Relaxed surfaces of Ca6Cd2As2S5 (Cmmm)

Miller indices refer to the conventional cell with roughly a = 5.8 Å, b = 42.8 Å, c = 5.8 Å. A slab's termination, or an adsorbate's site, needn't be the most stable one. Unless it was free, the lattice is the bulk crystal's, which may come from another functional.

A (010) slab (4 As, 12 Ca, 4 Cd and 10 S atoms), relaxed in r2SCAN with the first 15 atoms held:
30
Lattice="5.8182 0 0 0 5.8558 0 0 0 33.9681" pbc="T T F"
As 0 0 11.74
As 2.909 2.928 11.884
Ca 2.909 0 12.501
Ca 0 0 15.167
S 2.909 0 15.171
S 0 2.928 15.187
Ca 2.909 2.928 15.158
S 0 0 17.977
Ca 2.909 0 18.011
Ca 0 2.928 17.962
S 2.909 2.928 17.978
Ca 0 0 20.808
S 2.909 0 20.808
S 0 2.928 20.808
Ca 2.909 2.928 20.808
Ca 0 0 7.483
As 0 2.928 8.099
As 2.909 0 8.265
Cd 1.452 1.549 10.005
Cd 4.366 1.549 10.005
Cd 1.452 4.307 10.005
Cd 4.366 4.307 10.005
S 0 0 23.623
Ca 0 2.928 23.645
S 2.909 2.928 23.623
Ca 2.909 0 23.65
Ca 0 0 26.379
Ca 2.909 2.928 26.38
S 2.909 0 26.478
S 0 2.928 26.48

A (100) slab (16 As, 48 Ca, 16 Cd and 40 S atoms), relaxed in r2SCAN with the first 56 atoms held:
120
Lattice="5.8558 0 0 0 43.2097 0 0 0 26.6564" pbc="T T F"
S 0 0 11.874
Ca 2.928 0 11.874
Ca 0 2.797 11.874
S 2.928 2.83 11.874
S 0 5.637 11.874
Ca 2.928 5.65 11.874
Ca 0 8.307 11.874
As 2.928 8.924 11.874
As 0 12.537 11.874
Ca 0 15.963 11.874
S 2.928 15.984 11.874
S 0 18.774 11.874
Ca 2.928 18.758 11.874
Ca 0 21.605 11.874
S 2.928 21.605 11.874
S 0 24.436 11.874
Ca 2.928 24.451 11.874
Ca 0 27.246 11.874
S 2.928 27.226 11.874
As 0 30.673 11.874
As 2.928 34.286 11.874
Ca 0 34.903 11.874
S 0 37.572 11.874
Ca 2.928 37.56 11.874
Ca 0 40.413 11.874
S 2.928 40.38 11.874
Cd 1.548 10.802 13.328
Cd 4.308 10.802 13.328
Cd 1.548 32.407 13.328
Cd 4.308 32.407 13.328
Ca 0 0 14.783
S 2.928 0 14.783
S 0 2.831 14.783
Ca 2.928 2.846 14.783
Ca 0 5.642 14.783
S 2.928 5.621 14.783
As 0 9.068 14.783
As 2.928 12.681 14.783
Ca 0 13.298 14.783
S 0 15.968 14.783
Ca 2.928 15.955 14.783
Ca 0 18.808 14.783
S 2.928 18.775 14.783
S 0 21.605 14.783
Ca 2.928 21.605 14.783
Ca 0 24.402 14.783
S 2.928 24.435 14.783
S 0 27.242 14.783
Ca 2.928 27.255 14.783
Ca 0 29.912 14.783
As 2.928 30.529 14.783
As 0 34.142 14.783
Ca 0 37.568 14.783
S 2.928 37.589 14.783
S 0 40.378 14.783
Ca 2.928 40.363 14.783
Cd 1.624 10.445 7.44
Cd 4.232 32.764 7.44
As 2.783 12.503 8.481
As 3.073 30.706 8.481
As 0.131 8.836 8.738
As 5.725 34.374 8.738
S 2.928 0 9.036
S 0.009 2.798 9.035
Ca 5.697 13.226 9.018
S 5.801 15.928 9.032
S 2.906 18.768 8.989
S 0 21.605 9.013
S 2.95 24.442 8.989
S 0.055 27.282 9.032
Ca 0.158 29.984 9.018
S 5.846 40.412 9.035
Ca 0 0 9.095
Ca 2.937 2.824 9.107
Ca 0.024 5.575 9.054
S 2.95 5.55 9.109
Ca 5.835 18.803 9.119
Ca 2.928 21.605 9.123
Ca 0.021 24.406 9.119
Ca 5.832 37.635 9.054
S 2.906 37.659 9.109
Ca 2.919 40.385 9.107
Ca 2.87 16 9.199
Ca 2.986 27.209 9.199
Cd 4.061 10.257 9.681
Cd 1.794 32.953 9.681
Cd 1.409 10.799 10.398
Cd 4.447 32.411 10.398
Cd 4.447 10.806 16.258
Cd 1.409 32.404 16.258
Cd 1.794 11.348 16.975
Cd 4.061 31.862 16.975
Ca 2.928 0 17.533
Ca 0.021 2.802 17.537
Ca 2.986 5.605 17.458
S 2.906 16.054 17.547
Ca 2.919 18.781 17.55
Ca 2.937 24.429 17.55
S 2.95 27.155 17.547
Ca 2.87 37.605 17.458
Ca 5.835 40.408 17.537
S 0 0 17.643
S 0.055 5.677 17.624
Ca 0.158 8.379 17.639
Ca 5.832 16.03 17.603
S 5.846 18.807 17.621
Ca 0 21.605 17.561
S 2.928 21.605 17.621
S 0.009 24.403 17.621
Ca 0.024 27.179 17.603
Ca 5.697 34.83 17.639
S 5.801 37.533 17.624
S 2.95 2.837 17.667
S 2.906 40.372 17.667
As 5.725 12.769 17.918
As 0.131 30.441 17.918
As 3.073 9.102 18.175
As 2.783 34.108 18.175
Cd 4.232 11.159 19.217
Cd 1.624 32.05 19.217

A (001) slab (8 As, 24 Ca, 8 Cd and 20 S atoms), relaxed in r2SCAN with the first 28 atoms held:
60
Lattice="5.8182 0 0 -2.9091 21.6049 0 0 0 26.7315" pbc="T T F"
S 0 0 11.818
Ca 2.909 0 11.818
Ca 0 2.797 11.818
S 2.909 2.831 11.818
S 0 5.637 11.818
Ca 2.909 5.642 11.818
Ca 0 8.307 11.818
As 2.909 9.068 11.818
As 0 12.537 11.818
Ca 2.909 13.298 11.818
Ca 0 15.963 11.818
S 2.909 15.968 11.818
S 0 18.774 11.818
Ca 2.909 18.808 11.818
Cd -1.455 10.802 13.366
Cd 1.455 10.802 13.366
Ca 0 0 14.746
S 2.909 0 14.746
S 0 2.83 14.746
Ca 2.909 2.846 14.746
Ca 0 5.65 14.746
S 2.909 5.621 14.746
As 0 8.924 14.746
As 2.909 12.681 14.746
S 0 15.984 14.746
Ca 2.909 15.955 14.746
Ca 0 18.758 14.746
S 2.909 18.775 14.746
Cd 1.455 10.802 7.484
As 0.157 8.896 8.669
As 2.752 12.709 8.669
Ca 0 0 9.03
S 2.909 0 8.986
S 0.008 2.809 8.983
Ca 2.916 2.832 9.042
Ca 0.02 5.616 8.976
Ca 2.889 15.989 8.976
Ca -0.007 18.773 9.042
S 2.901 18.796 8.983
S 2.928 5.554 9.072
S -0.018 16.051 9.072
Cd -1.455 10.802 9.283
Cd 1.455 10.802 10.284
Cd -1.455 10.802 16.209
Cd 1.455 10.802 16.278
Ca 2.936 5.563 17.413
Ca -0.027 16.042 17.413
Ca 2.909 0 17.493
Ca 0.01 2.772 17.498
Ca 2.9 18.833 17.498
S 0 0 17.618
S 2.919 2.819 17.639
S 0.026 5.608 17.619
Ca 0.044 8.255 17.642
Ca 2.865 13.35 17.642
S 2.883 15.997 17.619
S -0.01 18.786 17.639
As 2.965 9.075 18.036
As -0.055 12.53 18.036
Cd -1.455 10.802 19.41

A (021) slab (8 As, 24 Ca, 8 Cd and 20 S atoms), relaxed in r2SCAN with the first 24 atoms held:
60
Lattice="5.8182 0 0 -2.9091 22.3844 0 0 0 27.3479" pbc="T T F"
As 2.909 13.005 11.323
S 0 0 11.814
Ca 2.909 0 11.814
As 0 9.379 12.305
Ca 2.909 19.685 12.546
S 0 19.652 12.555
Cd -1.455 11.553 13.146
Cd 1.455 11.553 13.146
Ca 0 6.219 13.162
S 2.909 6.191 13.169
Ca 0 16.939 13.29
S 2.909 16.943 13.289
S 0 3.497 13.9
Ca 2.909 3.513 13.895
Ca 2.909 14.367 13.987
As 0 13.632 14.186
Ca 0 0.766 14.64
S 2.909 0.766 14.64
As 2.909 10.284 15.094
Ca 0 9.549 15.293
Ca 0 20.403 15.385
S 2.909 20.419 15.38
S 0 6.973 15.991
Ca 2.909 6.977 15.99
S 2.909 4.642 7.716
Ca 0 4.484 7.763
S 0 1.924 8.415
Ca 2.909 1.991 8.504
As 2.909 8.934 9.064
S 0 21.645 9.075
Ca 2.909 21.61 9.157
Ca 0 8.171 9.571
S 2.909 18.922 9.803
Ca 0 18.912 9.892
S 0 5.561 10.327
Ca 2.909 5.561 10.384
Cd 1.516 10.814 10.363
Cd 4.302 10.814 10.363
Ca 2.909 16.245 10.563
S 0 16.285 10.59
Ca 0 2.72 11.156
S 2.909 2.782 11.165
S 0 17.706 16.005
Ca 2.909 17.677 16.104
Cd -1.448 12.421 16.333
Cd 1.448 12.421 16.333
Ca 0 4.197 16.588
S 2.909 4.281 16.699
As 2.909 14.694 17.064
Ca 2.909 1.489 17.304
S 0 1.538 17.388
Ca 2.909 21.203 18.027
S 0 21.176 18.134
As 0 11.397 18.412
Ca 0 18.373 18.63
S 2.909 18.54 18.831
Cd -1.359 13.686 18.998
Cd 1.359 13.686 18.998
Ca 2.909 16.241 20.106
As 0 15.599 20.35
